Relaxed structures: Pbam Ti9Se2(010) on Fm-3m Cu(111)

4 cells of Ti9Se2(010) on 17 of Cu(111), with [100] along [2-31]; the film is strained by +2.0% and −2.5% in the plane and +0.2% along its normal. The learned potential PET-MAD placed the film on the substrate, for up to three pairs of terminations. DFT then relaxed up to 6 Å on each side of the interface, with the rest of the substrate held and the rest of the film rigid, and the same atoms of each slab alone.

The interface (102 Cu, 16 Se and 72 Ti atoms), relaxed in r2SCAN+rVV10:
190
Lattice="-1.262 6.5574 0 -13.8817 -2.1858 0 0 0 40.32" pbc="T T F"
Cu -12.619 -1.462 7.219
Cu -10.095 -1.462 7.219
Cu -13.881 0.724 7.219
Cu -11.357 0.724 7.219
Cu -8.833 0.724 7.219
Cu -6.309 0.724 7.219
Cu -3.785 0.724 7.219
Cu -1.261 0.724 7.219
Cu -12.619 2.91 7.219
Cu -10.095 2.91 7.219
Cu -7.571 2.909 7.219
Cu -5.047 2.91 7.219
Cu -2.523 2.909 7.219
Cu -8.833 5.095 7.219
Cu -6.309 5.095 7.219
Cu -3.785 5.095 7.219
Cu -1.261 5.095 7.219
Cu -13.882 -0.734 9.246
Cu -11.358 -0.734 9.246
Cu -8.834 -0.734 9.246
Cu -6.31 -0.734 9.246
Cu -12.62 1.452 9.246
Cu -10.096 1.452 9.246
Cu -7.572 1.452 9.246
Cu -5.048 1.452 9.246
Cu -2.524 1.452 9.246
Cu -13.882 3.638 9.246
Cu -11.358 3.638 9.246
Cu -8.834 3.638 9.246
Cu -6.31 3.638 9.246
Cu -3.786 3.638 9.246
Cu -1.262 3.638 9.246
Cu -5.048 5.824 9.246
Cu -2.524 5.824 9.246
Cu -13.877 -2.184 11.279
Cu -12.615 0.002 11.279
Cu -10.091 0.002 11.279
Cu -7.567 0.002 11.279
Cu -5.043 0.002 11.279
Cu -2.519 0.002 11.279
Cu -13.877 2.188 11.279
Cu -11.353 2.188 11.279
Cu -8.829 2.188 11.279
Cu -6.305 2.188 11.279
Cu -3.781 2.188 11.279
Cu -1.257 2.188 11.279
Cu -12.615 4.374 11.279
Cu -10.091 4.374 11.279
Cu -7.567 4.374 11.279
Cu -5.043 4.374 11.279
Cu -2.519 4.374 11.279
Cu -12.615 -1.461 13.345
Cu -10.1 -1.445 13.327
Cu -13.858 0.718 13.329
Cu -11.358 0.737 13.327
Cu -8.836 0.747 13.309
Cu -6.307 0.732 13.336
Cu -3.787 0.742 13.34
Cu -1.256 0.739 13.335
Cu -12.618 2.911 13.334
Cu -10.1 2.937 13.325
Cu -7.586 2.926 13.342
Cu -5.077 2.903 13.315
Cu -2.517 2.903 13.307
Cu -8.831 5.122 13.343
Cu -3.79 5.1 13.315
Cu -1.25 5.091 13.32
Cu -6.313 5.105 13.352
Cu -10.1 1.494 15.338
Cu -3.813 3.591 15.278
Cu -1.226 3.584 15.324
Cu -2.511 5.82 15.327
Cu -13.861 -0.76 15.42
Cu -11.359 -0.712 15.388
Cu -8.847 -0.685 15.36
Cu -6.294 -0.713 15.431
Cu -5.056 1.423 15.419
Cu -2.508 1.431 15.414
Cu -12.605 1.454 15.408
Cu -7.576 1.45 15.36
Cu -13.875 3.636 15.394
Cu -6.345 3.648 15.401
Cu -11.373 3.688 15.376
Cu -8.855 3.709 15.396
Cu -5.032 5.846 15.379
Cu -2.531 4.271 17.185
Cu -8.842 2.265 17.314
Cu -4.994 4.348 17.315
Cu -10.117 0.088 17.389
Cu -3.776 2.085 17.41
Cu -13.922 2.183 17.403
Cu -6.31 2.172 17.401
Cu -11.374 2.302 17.389
Cu -2.46 -0.126 17.549
Cu -12.624 -0.011 17.486
Cu -7.608 0 17.459
Cu -1.257 2.07 17.484
Cu -12.673 4.464 17.536
Cu -10.198 4.505 17.488
Cu -1.274 6.468 17.533
Cu -7.618 4.423 17.574
Cu -5.009 -0.095 17.652
Se -14.157 1.01 19.622
Se -10.659 1.527 19.632
Ti -2.337 4.926 19.611
Se -7.227 2.078 19.657
Se -3.754 2.726 19.715
Ti -12.726 3.13 19.677
Ti -9.267 3.731 19.677
Ti -5.873 4.272 19.659
Ti -10.233 -1.039 19.937
Ti -13.498 -1.517 19.984
Ti -6.614 -0.462 19.98
Ti -3.356 0.133 19.992
Ti -1.86 2.2 21.345
Ti -12.288 0.565 21.365
Ti -8.813 1.057 21.361
Ti -5.362 1.672 21.398
Ti -14.447 2.512 21.914
Ti -10.928 3.04 21.914
Ti -7.496 3.591 21.923
Ti -4.005 4.175 21.925
Ti -13.026 4.611 22.213
Ti -9.578 5.159 22.21
Ti -6.121 5.717 22.224
Ti -2.639 6.281 22.184
Ti -13.84 -0.59 23.359
Ti -10.374 -0.042 23.372
Ti -6.912 0.501 23.374
Ti -3.429 1.057 23.365
Ti -12.515 1.869 23.749
Ti -9.043 2.404 23.751
Ti -5.574 2.969 23.759
Ti -2.102 3.506 23.752
Ti -14.617 3.53 24.645
Ti -11.147 4.077 24.645
Ti -7.676 4.623 24.645
Ti -4.206 5.17 24.645
Se -14.142 1.004 25.53
Se -10.671 1.55 25.53
Se -7.201 2.097 25.53
Se -3.731 2.643 25.53
Ti -12.029 -0.69 25.712
Ti -8.558 -0.144 25.712
Ti -5.088 0.403 25.712
Ti -1.617 0.949 25.712
Ti -12.661 2.588 26.983
Ti -9.191 3.135 26.983
Ti -5.72 3.681 26.983
Ti -2.25 4.228 26.983
Se -14.772 4.283 27.165
Se -11.302 4.829 27.165
Se -7.831 5.376 27.165
Se -4.361 5.922 27.165
Ti -13.985 0.253 28.05
Ti -10.514 0.799 28.05
Ti -7.044 1.346 28.05
Ti -3.574 1.892 28.05
Ti -11.877 -1.422 28.934
Ti -8.407 -0.875 28.934
Ti -4.937 -0.329 28.934
Ti -1.466 0.218 28.934
Ti -14.475 2.74 29.342
Ti -11.004 3.287 29.342
Ti -7.534 3.833 29.342
Ti -4.064 4.38 29.342
Ti -12.383 1.229 30.285
Ti -8.912 1.775 30.285
Ti -5.442 2.322 30.285
Ti -1.972 2.868 30.285
Ti -13.767 -0.877 30.932
Ti -10.296 -0.331 30.932
Ti -6.826 0.216 30.932
Ti -3.355 0.762 30.932
Ti -12.895 3.808 31.372
Ti -9.425 4.354 31.372
Ti -5.954 4.901 31.372
Ti -2.484 5.447 31.372
Ti -14.239 1.635 32.279
Ti -10.768 2.181 32.279
Ti -7.298 2.728 32.279
Ti -3.828 3.274 32.279
Ti -12.1 -0.182 32.961
Ti -8.629 0.364 32.961
Ti -5.159 0.911 32.961
Ti -1.688 1.457 32.961
Se -14.754 4.177 33.185
Se -11.283 4.723 33.185
Se -7.813 5.27 33.185
Se -4.342 5.816 33.185

The strained slab of Pbam Ti9Se2(010) alone (16 Se and 72 Ti atoms), relaxed in r2SCAN+rVV10:
88
Lattice="-1.262 6.5574 0 -13.8817 -2.1858 0 0 0 26.88" pbc="T T F"
Se -14.128 0.9 6.51
Se -10.658 1.446 6.51
Se -7.187 1.992 6.509
Se -3.717 2.539 6.51
Ti -12.734 3.089 6.8
Ti -9.264 3.636 6.801
Ti -5.793 4.182 6.8
Ti -2.323 4.729 6.8
Ti -13.614 -1.672 7.484
Ti -10.145 -1.126 7.485
Ti -6.673 -0.58 7.485
Ti -3.204 -0.033 7.484
Ti -12.27 0.539 8.382
Ti -8.799 1.085 8.382
Ti -5.329 1.632 8.382
Ti -1.859 2.178 8.382
Ti -14.423 2.467 8.83
Ti -10.952 3.014 8.831
Ti -7.482 3.56 8.83
Ti -4.011 4.107 8.83
Ti -13.048 4.603 9.518
Ti -9.577 5.15 9.516
Ti -6.107 5.696 9.517
Ti -2.636 6.242 9.516
Ti -13.861 -0.495 10.422
Ti -10.39 0.051 10.422
Ti -6.92 0.598 10.422
Ti -3.449 1.144 10.422
Ti -12.528 1.922 10.81
Ti -9.058 2.469 10.81
Ti -5.588 3.015 10.81
Ti -2.117 3.562 10.809
Ti -14.634 3.58 11.737
Ti -11.163 4.126 11.737
Ti -7.693 4.673 11.737
Ti -4.222 5.219 11.737
Se -14.158 1.053 12.622
Se -10.688 1.6 12.622
Se -7.217 2.146 12.622
Se -3.747 2.693 12.622
Ti -12.045 -0.641 12.803
Ti -8.574 -0.094 12.803
Ti -5.104 0.452 12.803
Ti -1.634 0.999 12.803
Ti -12.677 2.638 14.075
Ti -9.207 3.184 14.075
Ti -5.736 3.731 14.075
Ti -2.266 4.277 14.075
Se -14.789 4.332 14.257
Se -11.318 4.879 14.257
Se -7.848 5.425 14.257
Se -4.377 5.972 14.257
Ti -14.001 0.302 15.142
Ti -10.531 0.849 15.142
Ti -7.06 1.395 15.142
Ti -3.59 1.942 15.142
Ti -11.894 -1.372 16.026
Ti -8.423 -0.826 16.026
Ti -4.953 -0.279 16.026
Ti -1.482 0.267 16.026
Ti -14.491 2.79 16.434
Ti -11.021 3.336 16.434
Ti -7.55 3.883 16.434
Ti -4.08 4.429 16.434
Ti -12.399 1.278 17.377
Ti -8.929 1.825 17.377
Ti -5.458 2.371 17.377
Ti -1.988 2.918 17.377
Ti -13.783 -0.828 18.024
Ti -10.312 -0.281 18.024
Ti -6.842 0.265 18.024
Ti -3.372 0.812 18.024
Ti -12.911 3.857 18.463
Ti -9.441 4.404 18.463
Ti -5.97 4.95 18.463
Ti -2.5 5.497 18.463
Ti -14.255 1.685 19.371
Ti -10.784 2.231 19.371
Ti -7.314 2.777 19.371
Ti -3.844 3.324 19.371
Ti -12.116 -0.132 20.053
Ti -8.645 0.414 20.053
Ti -5.175 0.96 20.053
Ti -1.704 1.507 20.053
Se -14.77 4.226 20.277
Se -11.299 4.773 20.277
Se -7.829 5.319 20.277
Se -4.359 5.866 20.277
